Relaxed crystal structures

GaBO3 (R-3c), no spin, relaxed in HSE06:
{"group": "R-3c", "cell": {"a": 4.568, "c": 14.237}, "sites": [["Ga", "6b", 0, 0, 0], ["B", "6a", 0, 0, 0.25], ["O", "18e", 0.3006, 0, 0.25]]}

Tb3GaO6 (Cmc21), relaxed in HSE06:
{"group": "Cmc2_1", "cell": {"a": 8.888, "b": 11.145, "c": 5.427}, "sites": [["Tb", "4a", 0, 0.1024, 0], ["Tb", "8b", 0.1933, 0.3945, 0.0465], ["Ga", "4a", 0, 0.3069, 0.5787], ["O", "4a", 0, 0.2849, 0.2436], ["O", "4a", 0, 0.4601, 0.7182], ["O", "8b", 0.157, 0.2367, 0.7546], ["O", "8b", 0.1602, 0.0156, 0.2743]]}
